Relaxed surfaces of CdGa2In2P4Se (R3m)

Miller indices refer to the conventional cell with roughly a = 4.0 Å, c = 50.0 Å. A slab's termination, or an adsorbate's site, needn't be the most stable one. Unless it was free, the lattice is the bulk crystal's, which may come from another functional.

A (11-20) slab (6 Cd, 12 Ga, 12 In, 24 P and 6 Se atoms), relaxed in r2SCAN+rVV10:
60
Lattice="6.9872 0 0 2.3291 16.8347 0 0 0 24.4652" pbc="T T F"
P 7.064 2.65 6.75
Se 4.651 15.545 6.656
P 7.107 12.039 6.807
Cd 0.217 0.232 7.307
P 4.642 6.068 7.261
P 2.35 9.074 7.287
In 4.954 13.116 7.447
In 4.896 3.571 7.563
Ga 7.234 9.928 7.802
Ga 2.559 6.855 7.916
Cd 5.711 16.672 8.829
In 1.048 3.298 9.022
In 8.104 12.977 8.963
Se 8.128 15.597 9.018
P 3.383 2.343 9.136
P 3.473 12.136 9.208
Ga 5.731 6.634 9.287
Ga 3.448 9.76 9.272
P 1.036 5.862 9.365
P 5.747 9.019 9.362
P 6.885 2.398 11.127
P 6.997 12.16 11.129
Se 4.636 15.631 11.094
P 4.553 5.869 11.242
Cd 9.193 16.73 11.214
In 4.516 3.265 11.255
Ga 2.251 6.621 11.308
P 2.284 9.031 11.258
Ga 6.964 9.78 11.286
In 4.635 13.033 11.278
In 1.023 3.265 13.21
P 1.059 5.869 13.224
Ga 5.745 6.621 13.157
P 5.778 9.031 13.208
Ga 3.471 9.78 13.179
In 8.129 13.033 13.188
P 3.391 2.398 13.338
P 3.503 12.16 13.336
Cd 5.699 16.73 13.252
Se 8.129 15.631 13.372
P 4.53 5.862 15.1
P 2.253 9.019 15.103
Ga 2.237 6.634 15.178
Ga 6.942 9.76 15.193
P 6.877 2.343 15.329
P 6.967 12.136 15.257
In 4.541 3.298 15.444
Se 4.634 15.597 15.447
In 4.61 12.977 15.503
Cd 9.205 16.672 15.636
Ga 6.052 6.855 16.549
Ga 3.74 9.928 16.663
In 1.403 3.571 16.902
In 8.447 13.116 17.018
Cd 3.71 0.232 17.158
P 1.149 6.068 17.204
P 5.844 9.074 17.179
P 3.571 2.65 17.716
P 3.613 12.039 17.658
Se 8.145 15.545 17.809

A (0 1 -1 20) slab (6 Cd, 12 Ga, 12 In, 24 P and 6 Se atoms), relaxed in r2SCAN+rVV10 with the first 20 atoms held:
60
Lattice="4.0341 0 0 0 28.738 0 0 0 25.0884" pbc="T T F"
P 0 1.435 11.283
In 2.017 2.904 11.328
Se 0 7.255 11.384
Ga 2.017 25.957 11.414
P 0 24.6 11.525
Ga 2.017 20.378 11.648
Cd 2.017 8.921 11.7
P 0 13.206 11.664
In 2.017 14.688 11.727
P 0 19.021 11.759
P 2.017 27.341 13.33
In 0 0.073 13.375
Se 2.017 4.424 13.43
Ga 0 23.125 13.46
P 2.017 21.769 13.572
Cd 0 6.089 13.747
P 2.017 10.374 13.711
Ga 0 17.547 13.695
In 0 11.856 13.774
P 2.017 16.19 13.805
P 0 7.24 6.985
Se 0 13.091 6.953
P 0 18.814 7.273
P 0 1.246 7.39
P 0 24.359 7.594
In 2.017 8.489 7.745
Cd 2.017 14.485 7.766
Ga 2.017 2.37 7.913
In 2.017 20.063 7.948
Ga 2.017 25.465 8.107
In 0 5.847 9.104
P 2.017 4.313 9.202
Cd 0 12.136 9.374
Ga 0 28.701 9.381
Se 2.017 10.355 9.451
P 2.017 27.371 9.485
P 2.017 16.12 9.628
In 0 17.606 9.574
Ga 0 23.137 9.646
P 2.017 21.838 9.76
P 0 24.424 15.429
In 2.017 25.887 15.436
Se 0 1.535 15.531
P 0 19.06 15.524
Ga 2.017 20.364 15.56
P 0 7.508 15.82
P 0 13.538 15.77
Ga 2.017 14.868 15.797
Cd 2.017 3.289 15.873
In 2.017 9.056 15.893
Ga 0 17.322 17.095
Ga 0 11.728 17.238
In 0 22.614 17.176
Cd 0 28.397 17.253
In 0 5.624 17.466
P 2.017 16.265 17.726
P 2.017 21.318 17.758
P 2.017 10.674 17.885
Se 2.017 26.946 17.868
P 2.017 4.326 18.147

A (11-23) slab (6 Cd, 12 Ga, 12 In, 24 P and 6 Se atoms), relaxed in r2SCAN+rVV10 with the first 23 atoms held:
60
Lattice="6.9872 0 0 -1.1645 16.9551 0 0 0 26.0913" pbc="T T F"
In 1.165 2.661 10.89
P 1.165 5.207 11.195
Ga 5.823 5.907 11.279
P 5.823 8.264 11.562
Ga 3.494 8.963 11.645
P 3.494 11.31 11.927
In 1.165 12.201 12.033
Se 1.165 14.777 12.342
Cd 5.823 16 12.489
P 0 1.508 12.784
In 4.658 2.421 12.893
P 4.658 4.967 13.198
Ga 2.329 5.667 13.282
P 2.329 8.024 13.564
Ga 0 8.723 13.648
P 0 11.07 13.929
In 4.658 11.961 14.036
Se 4.658 14.537 14.345
Cd 2.329 15.76 14.491
P 3.494 1.269 14.786
In 1.165 2.181 14.896
P 1.165 4.727 15.201
Ga 5.823 5.427 15.285
P 1.091 5.378 7.406
P 5.902 8.776 7.644
P 3.682 11.802 7.588
Se 1.258 15.299 7.896
Ga 6.228 6.498 7.997
Ga 3.811 9.57 8.268
In 1.515 12.785 8.297
P 0.305 2.208 8.484
Cd -0.872 16.684 8.736
In 5.059 2.915 9.226
Ga 2.241 6.094 9.237
P 4.572 5.404 9.295
P 2.297 8.461 9.664
Ga 0.013 9.23 9.676
P -0.001 11.595 9.896
In 4.608 12.427 9.885
Cd 2.269 16.124 10.224
Se 4.684 15.029 10.254
P 3.496 1.654 10.743
P 5.786 7.802 15.492
Ga 3.48 8.535 15.606
P 3.487 10.889 15.992
In 1.102 11.684 16.16
Se 1.217 14.322 16.506
Cd 5.732 15.275 16.646
P 6.82 0.905 16.742
Ga 2.693 5.532 16.75
In 4.531 2.118 16.969
Ga 0.307 8.541 17.112
P 4.761 4.627 17.258
P 2.421 7.675 17.554
In 5.002 11.62 17.822
P 0.206 10.558 18.286
Cd 2.748 15.46 18.323
In 1.558 1.056 18.417
Se 4.846 13.996 18.843
P 3.803 0.875 19.199

A (11-26) slab (6 Cd, 12 Ga, 12 In, 24 P and 6 Se atoms), relaxed in r2SCAN+rVV10 with the first 25 atoms held:
60
Lattice="6.9872 0 0 2.3291 17.3113 0 0 0 27.219" pbc="T T F"
P 5.823 8.329 11.259
Ga 3.494 9.014 11.423
P 6.987 1.477 11.691
In 4.658 2.371 11.905
P 3.494 11.313 11.974
In 8.152 12.185 12.183
P 4.658 4.865 12.503
Ga 2.329 5.551 12.667
Se 8.152 14.708 12.787
Cd 5.823 15.906 13.075
P 2.329 7.859 13.22
Ga 6.987 8.544 13.384
P 3.494 1.007 13.653
In 1.165 1.901 13.867
P 6.987 10.843 13.935
In 4.658 11.715 14.144
P 1.165 4.395 14.464
Ga 5.823 5.08 14.629
Se 4.658 14.238 14.749
Cd 2.329 15.436 15.036
P 5.823 7.389 15.182
Ga 3.494 8.074 15.346
P 6.987 0.537 15.614
In 4.658 1.431 15.828
P 3.494 10.373 15.897
P 7.184 2.858 7.421
Cd 6.66 0.541 7.778
In 4.978 3.552 8.372
Se 8.302 15.583 8.52
P 4.697 6.007 8.64
P 2.416 8.855 9.319
Ga 2.6 6.564 9.448
Cd 6.205 16.815 9.377
P 3.503 1.951 9.617
P 7.281 11.91 9.728
In 1.124 2.813 9.834
Ga 7.341 9.615 10.049
In 5.066 12.6 10.536
P 1.106 5.249 10.635
Ga 5.805 6.023 10.746
Se 4.648 15.178 10.673
Cd 2.228 16.338 10.981
In 8.206 11.524 16.06
P 4.599 3.935 16.305
Ga 2.303 4.627 16.567
Se 8.237 13.896 16.927
P 2.318 6.956 17.059
Ga 6.994 7.678 17.222
Cd 5.742 14.913 17.283
In 1.564 1.2 17.472
P 6.886 10.004 17.707
P 3.718 0.102 17.824
Ga 6.177 4.496 17.923
In 4.575 11.061 18.18
P 1.244 3.563 18.376
Ga 3.902 7.488 18.718
P 5.983 6.532 19.03
Se 4.576 13.361 19.075
In 1.614 9.841 19.379
P 3.818 9.341 20.132
